Relaxed point defects in SnS (Pnma)

Each is one defect in a periodic cell, named by the atoms that it adds and removes. Nearby atoms may have rearranged, and its site needn't be the most stable one. Unless it was free, the lattice is the bulk crystal's, which may come from another functional.

One interstitial Ge atom (GeS24Sn24, charge +2), relaxed in r2SCAN+rVV10:
49
Lattice="0 -3.956 -8.8889 0 -11.868 0 -11.1759 0 -4.4445" pbc="T T T"
Sn -9.847 -10.86 -12.707
Sn -9.89 -14.889 -12.573
Sn -9.871 -6.944 -12.635
S -9.625 -12.858 -10.898
S -9.573 -8.931 -10.915
S -9.648 -5.077 -10.752
Sn -6.992 -12.885 -10.563
Sn -7.004 -5.067 -10.498
Sn -6.978 -8.975 -10.431
Sn -1.356 -4.992 -9.423
S -3.956 -8.68 -9.228
S -3.972 -12.765 -9.146
S -4.001 -4.883 -8.915
S -7.212 -10.924 -8.68
S -7.235 -2.976 -8.685
S -7.242 -7.138 -8.497
Sn -9.835 -10.871 -8.278
Sn -9.924 -3.003 -8.319
Sn -9.917 -6.953 -8.227
Sn -4.014 -10.699 -7.613
Sn -4.217 -6.91 -7.207
Sn -4.181 -2.892 -7.2
S -1.526 -10.766 -6.893
S -1.597 -2.893 -6.852
S -1.646 -6.933 -6.752
S -9.677 -12.895 -6.515
S -9.63 -4.956 -6.526
Sn -7.173 -13.244 -6.418
S -9.676 -9.005 -6.386
Sn -7.146 -8.716 -6.288
Sn -6.983 -5.009 -6.093
Ge -5.7 -11.064 -5.374
Sn -1.312 -12.766 -5.142
Sn -1.395 -8.928 -5.006
Sn -1.448 -4.939 -5.014
S -4.07 -4.817 -4.631
S -3.962 -12.682 -4.487
S -4.043 -8.998 -4.46
S -7.252 -3.023 -4.383
S -7.21 -6.966 -4.341
S -7.253 -11.146 -3.565
Sn -4.304 -6.884 -2.843
Sn -4.317 -2.912 -2.809
S -1.641 -6.859 -2.46
Sn -4.068 -10.835 -2.443
S -1.657 -2.833 -2.444
S -1.518 -10.873 -2.27
Sn -1.289 -4.854 -0.779
Sn -1.322 -8.837 -0.614

One interstitial Ge atom (GeS24Sn24, charge +4), loosely relaxed in r2SCAN+rVV10:
49
Lattice="0 -3.956 -8.8889 0 -11.868 0 -11.1759 0 -4.4445" pbc="T T T"
Sn -9.792 -10.873 -12.77
Sn -9.737 -6.897 -12.721
Sn -10.535 -14.889 -11.87
S -9.516 -8.905 -10.987
S -9.563 -12.856 -10.833
S -9.532 -5.024 -10.7
Sn -6.853 -8.944 -10.556
Sn -6.845 -12.908 -10.519
Sn -6.713 -4.999 -10.418
S -3.961 -12.825 -9.084
S -3.93 -8.814 -9.06
S -3.96 -4.897 -9.108
S -7.151 -10.931 -8.816
S -7.124 -6.989 -8.727
S -7.059 -3.026 -8.665
Sn -9.749 -10.801 -8.589
Sn -9.683 -6.835 -8.346
Sn -9.653 -3.066 -8.224
Sn -4.359 -2.959 -7.441
Sn -4.141 -10.836 -7.316
Sn -4.122 -6.864 -7.294
S -1.562 -10.858 -6.889
S -1.558 -6.865 -6.838
S -1.675 -3.01 -6.582
S -9.527 -12.689 -6.52
S -9.516 -9.041 -6.51
S -9.513 -4.991 -6.477
Sn -6.611 -12.997 -6.033
Sn -6.494 -8.778 -6.043
Sn -6.856 -5.002 -6.002
Ge -9.175 -10.865 -5.245
Sn -1.338 -8.907 -5.134
Sn -1.41 -12.736 -4.905
Sn -1.411 -5.123 -4.851
S -4.011 -12.805 -4.598
S -3.989 -8.836 -4.577
S -3.966 -4.928 -4.52
S -7.096 -10.925 -4.412
S -7.155 -6.983 -4.255
S -7.133 -3.003 -4.274
Sn -4.198 -10.837 -2.821
Sn -4.225 -6.9 -2.754
Sn -4.165 -2.958 -2.792
S -1.626 -10.838 -2.452
S -1.514 -2.905 -2.421
S -1.589 -6.951 -2.342
Sn -1.366 -8.918 -0.652
Sn -1.321 -0.976 -0.718
Sn -1.335 -4.967 -0.584

One interstitial Ge atom (GeS24Sn24), loosely relaxed in r2SCAN+rVV10:
49
Lattice="0 -3.956 -8.8889 0 -11.868 0 -11.1759 0 -4.4445" pbc="T T T"
Sn -9.823 -10.867 -12.706
Sn -9.953 -14.883 -12.544
Sn -9.915 -6.91 -12.502
S -9.567 -12.82 -10.898
S -9.541 -8.984 -10.858
Sn -6.975 -12.867 -10.661
S -9.578 -5.017 -10.688
Sn -6.936 -8.885 -10.596
Sn -6.933 -5.012 -10.478
S -3.958 -8.852 -8.979
S -3.979 -4.896 -9.02
S -3.8 -12.802 -8.95
S -7.295 -11.066 -8.661
S -7.16 -6.99 -8.749
S -7.259 -2.893 -8.745
Sn -9.9 -10.767 -8.387
Sn -9.904 -3.025 -8.422
Sn -9.804 -6.904 -8.205
Sn -4.236 -6.875 -7.251
Sn -4.06 -10.814 -7.183
Sn -4.045 -2.992 -7.202
Sn -6.372 -12.888 -6.923
S -10.047 -12.855 -6.849
S -1.608 -6.909 -6.775
S -1.479 -2.958 -6.751
S -1.502 -10.85 -6.733
S -9.532 -8.942 -6.467
S -9.552 -4.897 -6.512
Sn -6.939 -8.957 -6.069
Sn -6.952 -4.957 -5.984
Ge -8.356 -0.999 -5.135
Sn -1.358 -8.881 -4.959
Sn -1.352 -4.994 -4.974
Sn -1.376 -12.861 -4.927
S -3.993 -12.808 -4.512
S -3.982 -8.845 -4.522
S -3.961 -4.906 -4.526
S -7.203 -6.976 -4.311
S -7.222 -10.795 -4.204
S -7.201 -3.232 -4.018
Sn -4.269 -2.935 -2.788
Sn -4.276 -10.828 -2.745
Sn -4.194 -6.901 -2.729
S -1.677 -10.827 -2.381
S -1.684 -2.979 -2.372
S -1.56 -6.897 -2.317
Sn -1.312 -0.988 -0.689
Sn -1.256 -8.923 -0.578
Sn -1.343 -4.935 -0.568

One interstitial Ge atom (GeS24Sn24, charge +1, atomic moments summing to 0.6 μB), relaxed in r2SCAN+rVV10:
49
Lattice="0 -3.956 -8.8889 0 -11.868 0 -11.1759 0 -4.4445" pbc="T T T"
Sn -9.841 -10.87 -12.714
Sn -10.004 -14.908 -12.569
Sn -9.855 -6.958 -12.65
S -9.627 -12.854 -10.915
S -9.559 -8.952 -10.919
S -9.7 -5.116 -10.76
Sn -6.973 -12.952 -10.626
Sn -7.043 -5.092 -10.528
Sn -6.959 -8.992 -10.444
S -3.94 -8.704 -9.169
S -3.971 -12.782 -9.095
S -3.998 -4.875 -8.97
S -7.251 -3.08 -8.853
S -7.192 -10.968 -8.715
S -7.247 -7.128 -8.541
Sn -9.796 -10.89 -8.268
Sn -9.887 -2.99 -8.318
Sn -9.912 -6.946 -8.212
Sn -4.047 -10.713 -7.503
Sn -4.209 -6.878 -7.215
Sn -4.228 -2.9 -7.24
S -1.53 -10.76 -6.857
S -1.634 -6.894 -6.773
S -1.619 -2.894 -6.827
S -9.609 -12.903 -6.508
S -9.602 -4.94 -6.524
Sn -7.073 -13.313 -6.401
S -9.651 -9.015 -6.378
Sn -7.115 -8.691 -6.307
Sn -6.965 -4.965 -6.063
Ge -5.901 -11.096 -5.336
Sn -1.322 -12.77 -5.116
Sn -1.348 -8.871 -4.992
Sn -1.432 -4.916 -5.019
S -4.051 -4.831 -4.608
S -3.989 -12.69 -4.504
S -3.946 -8.85 -4.478
S -7.206 -6.963 -4.349
S -7.23 -3.044 -4.286
S -7.399 -11.145 -3.561
Sn -4.252 -6.846 -2.813
Sn -4.308 -2.886 -2.797
Sn -4.108 -10.768 -2.565
S -1.61 -6.849 -2.389
S -1.637 -2.846 -2.437
S -1.545 -10.846 -2.304
Sn -1.289 -4.843 -0.713
Sn -1.337 -8.85 -0.589
Sn -1.358 -1.018 -0.578

One interstitial Ge atom (GeS24Sn24, charge +3, atomic moments summing to 0.7 μB), loosely relaxed in r2SCAN+rVV10:
49
Lattice="0 -3.956 -8.8889 0 -11.868 0 -11.1759 0 -4.4445" pbc="T T T"
Sn -9.834 -10.856 -12.713
Sn -9.905 -14.874 -12.569
Sn -9.861 -6.93 -12.642
S -9.628 -12.857 -10.893
S -9.578 -8.931 -10.92
S -9.627 -5.057 -10.752
Sn -6.993 -12.875 -10.548
Sn -7.011 -5.043 -10.476
Sn -6.985 -8.977 -10.432
Sn -1.371 -4.995 -9.415
S -3.986 -8.729 -9.153
S -4.002 -12.767 -9.129
S -4.013 -4.888 -8.911
S -7.21 -10.92 -8.683
S -7.224 -2.938 -8.643
S -7.231 -7.17 -8.478
Sn -9.837 -10.884 -8.286
Sn -9.915 -2.998 -8.306
Sn -9.921 -6.946 -8.222
Sn -3.994 -10.747 -7.635
Sn -4.215 -6.892 -7.169
Sn -4.181 -2.909 -7.183
S -1.555 -10.782 -6.913
S -1.592 -2.892 -6.855
S -1.638 -6.922 -6.76
S -9.657 -12.889 -6.507
S -9.63 -4.96 -6.513
Sn -7.16 -13.197 -6.383
S -9.692 -9.015 -6.388
Sn -7.185 -8.732 -6.283
Sn -6.981 -5.004 -6.106
Ge -5.621 -10.996 -5.399
Sn -1.312 -12.783 -5.14
Sn -1.395 -8.92 -5.023
Sn -1.437 -4.937 -5.011
S -4.066 -4.823 -4.641
S -3.989 -12.653 -4.486
S -4.058 -9.015 -4.47
S -7.201 -6.986 -4.363
S -7.233 -3.012 -4.398
S -7.209 -11.16 -3.664
Sn -4.321 -6.877 -2.859
Sn -4.327 -2.921 -2.83
S -1.658 -6.867 -2.47
Sn -4.054 -10.848 -2.44
S -1.685 -2.845 -2.432
S -1.516 -10.877 -2.279
Sn -1.293 -4.869 -0.778
Sn -1.321 -8.838 -0.631

One interstitial Ge atom (GeS24Sn24, charge +4), relaxed in HSE06:
49
Lattice="0 -3.956 -8.8889 0 -11.868 0 -11.1759 0 -4.4445" pbc="T T T"
Sn -9.779 -10.869 -12.756
Sn -9.726 -6.912 -12.71
Sn -10.503 -14.884 -11.826
S -9.52 -8.908 -10.963
S -9.567 -12.856 -10.799
S -9.533 -5.019 -10.676
Sn -6.848 -12.908 -10.506
Sn -6.863 -8.944 -10.539
Sn -6.713 -5.004 -10.405
S -3.975 -12.815 -9.108
S -3.935 -8.813 -9.078
S -3.968 -4.893 -9.134
S -7.151 -10.935 -8.802
S -7.128 -6.986 -8.711
S -7.056 -3.037 -8.653
Sn -9.735 -10.811 -8.563
Sn -9.684 -6.827 -8.348
Sn -9.651 -3.089 -8.228
Sn -4.348 -2.957 -7.467
Sn -4.127 -10.834 -7.332
Sn -4.115 -6.857 -7.313
S -1.551 -10.85 -6.904
S -1.552 -6.857 -6.858
S -1.63 -3.007 -6.623
S -9.534 -12.688 -6.48
S -9.531 -9.071 -6.461
S -9.517 -4.997 -6.471
Sn -6.616 -13.001 -6.009
Sn -6.503 -8.79 -6.009
Sn -6.859 -5.007 -5.996
Ge -9.186 -10.884 -5.204
Sn -1.349 -8.901 -5.149
Sn -1.414 -12.73 -4.917
Sn -1.417 -5.113 -4.874
S -4.02 -12.8 -4.619
S -4.009 -8.832 -4.601
S -3.963 -4.918 -4.546
S -7.117 -10.938 -4.39
S -7.142 -6.981 -4.229
S -7.123 -3.014 -4.25
Sn -4.186 -10.839 -2.842
Sn -4.217 -6.885 -2.773
Sn -4.158 -2.957 -2.811
S -1.628 -10.831 -2.482
S -1.586 -6.942 -2.367
S -1.515 -2.901 -2.442
Sn -1.383 -8.913 -0.675
Sn -1.339 -0.971 -0.74
Sn -1.345 -4.957 -0.603

One interstitial Ge atom (GeS24Sn24, charge +3, atomic moments summing to 0.7 μB), relaxed in HSE06:
49
Lattice="0 -3.956 -8.8889 0 -11.868 0 -11.1759 0 -4.4445" pbc="T T T"
Sn -9.839 -10.871 -12.713
Sn -9.861 -6.96 -12.615
Sn -9.943 -14.858 -12.538
S -9.625 -12.847 -10.889
S -9.627 -8.977 -10.877
S -9.649 -5.082 -10.75
Sn -7.006 -12.903 -10.528
Sn -7.035 -4.965 -10.506
Sn -7.026 -9.002 -10.4
S -4.006 -8.748 -9.202
S -4.034 -12.788 -9.124
S -3.989 -4.923 -8.935
S -7.182 -10.96 -8.656
S -7.213 -2.989 -8.74
S -7.25 -7.177 -8.468
Sn -9.861 -2.98 -8.306
Sn -9.806 -10.958 -8.238
Sn -9.929 -6.923 -8.235
Sn -3.997 -10.757 -7.695
Sn -4.188 -6.896 -7.193
Sn -4.238 -2.94 -7.195
S -1.579 -10.816 -6.953
S -1.621 -6.931 -6.796
S -1.627 -2.901 -6.845
S -9.649 -12.944 -6.46
S -9.634 -4.969 -6.523
S -9.678 -9.035 -6.366
Sn -7.231 -8.64 -6.315
Sn -7.124 -13.063 -6.054
Sn -6.989 -4.933 -6.084
Ge -5.449 -10.554 -5.391
Sn -1.385 -12.819 -5.094
Sn -1.253 -8.939 -5.135
Sn -1.434 -4.936 -5.035
S -4.07 -4.834 -4.639
S -4.013 -12.661 -4.525
S -3.971 -9.013 -4.41
S -7.207 -6.959 -4.395
S -7.248 -3.084 -4.251
S -7.263 -11.242 -3.873
Sn -4.333 -6.793 -2.822
Sn -4.312 -2.892 -2.844
S -1.683 -6.892 -2.49
S -1.663 -2.868 -2.478
Sn -4.072 -10.933 -2.423
S -1.547 -10.887 -2.276
Sn -1.282 -4.895 -0.814
Sn -1.354 -8.847 -0.63
Sn -1.332 -1.064 -0.567

One interstitial Ge atom (GeS24Sn24, charge +2), loosely relaxed in HSE06:
49
Lattice="0 -3.956 -8.8889 0 -11.868 0 -11.1759 0 -4.4445" pbc="T T T"
Sn -9.843 -10.852 -12.694
Sn -9.878 -14.887 -12.558
Sn -9.856 -6.953 -12.625
S -9.63 -12.855 -10.888
S -9.578 -8.933 -10.894
S -9.642 -5.082 -10.748
Sn -7.003 -12.881 -10.556
Sn -7.013 -5.06 -10.486
Sn -6.987 -8.976 -10.421
S -3.972 -12.763 -9.152
S -3.959 -8.681 -9.24
S -3.995 -4.888 -8.936
S -7.214 -10.922 -8.663
S -7.236 -2.967 -8.665
S -7.259 -7.152 -8.465
Sn -9.827 -10.874 -8.263
Sn -9.926 -3.013 -8.309
Sn -9.932 -6.942 -8.224
Sn -4.011 -10.693 -7.629
Sn -4.208 -6.904 -7.216
Sn -4.178 -2.905 -7.209
S -1.532 -10.762 -6.909
S -1.598 -2.895 -6.863
S -1.638 -6.923 -6.771
S -9.668 -12.909 -6.505
S -9.627 -4.961 -6.513
Sn -7.178 -13.25 -6.401
S -9.667 -8.996 -6.374
Sn -7.145 -8.712 -6.276
Sn -6.983 -5 -6.078
Ge -5.677 -11.059 -5.373
Sn -1.318 -12.765 -5.149
Sn -1.404 -8.918 -5.026
Sn -1.444 -4.942 -5.026
S -4.059 -4.819 -4.635
S -3.957 -12.684 -4.499
S -4.046 -9.01 -4.481
S -7.249 -3.018 -4.368
S -7.215 -6.963 -4.336
S -7.237 -11.152 -3.563
Sn -4.3 -6.888 -2.854
Sn -4.321 -2.918 -2.819
Sn -4.076 -10.832 -2.455
S -1.648 -6.859 -2.476
S -1.667 -2.847 -2.458
S -1.531 -10.859 -2.284
Sn -1.291 -4.866 -0.78
Sn -1.322 -8.825 -0.62
Sn -1.361 -1.035 -0.556

One interstitial Ge atom (GeS24Sn24, charge +1, atomic moments summing to 0.6 μB), relaxed in HSE06:
49
Lattice="0 -3.956 -8.8889 0 -11.868 0 -11.1759 0 -4.4445" pbc="T T T"
Sn -9.838 -10.863 -12.699
Sn -9.994 -14.903 -12.556
Sn -9.842 -6.967 -12.635
S -9.633 -12.853 -10.906
S -9.565 -8.955 -10.9
S -9.692 -5.114 -10.758
Sn -6.988 -12.95 -10.614
Sn -7.049 -5.091 -10.518
Sn -6.968 -8.993 -10.435
S -3.946 -8.707 -9.176
S -3.971 -12.779 -9.103
S -3.993 -4.881 -8.988
S -7.24 -3.079 -8.837
S -7.193 -10.964 -8.694
S -7.259 -7.144 -8.503
Sn -9.878 -2.994 -8.31
Sn -9.783 -10.894 -8.25
Sn -9.926 -6.937 -8.21
Sn -4.045 -10.712 -7.513
Sn -4.223 -2.913 -7.254
Sn -4.197 -6.872 -7.221
S -1.536 -10.757 -6.873
S -1.623 -6.887 -6.792
S -1.618 -2.899 -6.839
S -9.61 -12.914 -6.494
S -9.601 -4.943 -6.51
Sn -7.089 -13.31 -6.39
S -9.649 -9.001 -6.367
Sn -7.121 -8.692 -6.294
Sn -6.965 -4.953 -6.052
Ge -5.883 -11.096 -5.328
Sn -1.331 -12.772 -5.124
Sn -1.358 -8.865 -5.016
Sn -1.428 -4.923 -5.032
S -4.04 -4.826 -4.616
S -3.986 -12.7 -4.513
S -3.943 -8.856 -4.495
S -7.214 -6.958 -4.348
S -7.228 -3.032 -4.276
S -7.386 -11.149 -3.553
Sn -4.25 -6.846 -2.828
Sn -4.311 -2.891 -2.804
Sn -4.106 -10.767 -2.584
S -1.642 -2.858 -2.451
S -1.615 -6.851 -2.407
S -1.552 -10.83 -2.316
Sn -1.296 -4.854 -0.716
Sn -1.337 -8.837 -0.593
Sn -1.369 -1.016 -0.6

One interstitial Ge atom (GeS24Sn24), relaxed in HSE06:
49
Lattice="0 -3.956 -8.8889 0 -11.868 0 -11.1759 0 -4.4445" pbc="T T T"
Sn -9.815 -10.863 -12.689
Sn -9.943 -14.879 -12.526
Sn -9.898 -6.915 -12.493
S -9.56 -12.815 -10.873
S -9.537 -8.979 -10.836
S -9.574 -5.022 -10.685
Sn -6.984 -12.867 -10.648
Sn -6.938 -8.882 -10.589
Sn -6.935 -5.023 -10.48
S -3.819 -12.803 -8.965
S -3.951 -8.845 -8.998
S -3.985 -4.89 -9.033
S -7.166 -6.988 -8.737
S -7.276 -2.904 -8.738
S -7.307 -11.079 -8.636
Sn -9.894 -10.762 -8.366
Sn -9.906 -3.035 -8.404
Sn -9.802 -6.908 -8.196
Sn -4.234 -6.87 -7.262
Sn -4.057 -10.81 -7.202
Sn -4.046 -2.991 -7.217
Sn -6.399 -12.901 -6.913
S -10.04 -12.857 -6.832
S -1.604 -6.906 -6.794
S -1.481 -2.954 -6.762
S -1.504 -10.845 -6.747
S -9.562 -4.913 -6.502
S -9.536 -8.935 -6.449
Sn -6.947 -8.965 -6.048
Sn -6.966 -4.956 -5.961
Ge -8.36 -1.002 -5.12
Sn -1.363 -8.877 -4.974
Sn -1.352 -4.995 -4.984
Sn -1.359 -12.854 -4.931
S -3.966 -12.808 -4.54
S -3.976 -8.841 -4.54
S -3.956 -4.894 -4.542
S -7.202 -6.979 -4.292
S -7.225 -10.799 -4.19
S -7.202 -3.249 -3.989
Sn -4.263 -10.833 -2.769
Sn -4.258 -2.926 -2.8
Sn -4.183 -6.896 -2.747
S -1.672 -10.82 -2.395
S -1.677 -2.978 -2.39
S -1.558 -6.895 -2.332
Sn -1.326 -0.989 -0.713
Sn -1.273 -8.919 -0.59
Sn -1.347 -4.931 -0.584
